Relaxed crystal structures

Ca2(CN2)F2 (P-3m1), relaxed in r2SCAN+rVV10:
{"group": "P-3m1", "cell": {"a": 3.732, "c": 8.097}, "sites": [["Ca", "2d", "1/3", "2/3", 0.3007], ["C", "1a", 0, 0, 0], ["N", "2c", 0, 0, 0.1517], ["F", "2d", "1/3", "2/3", 0.595]]}
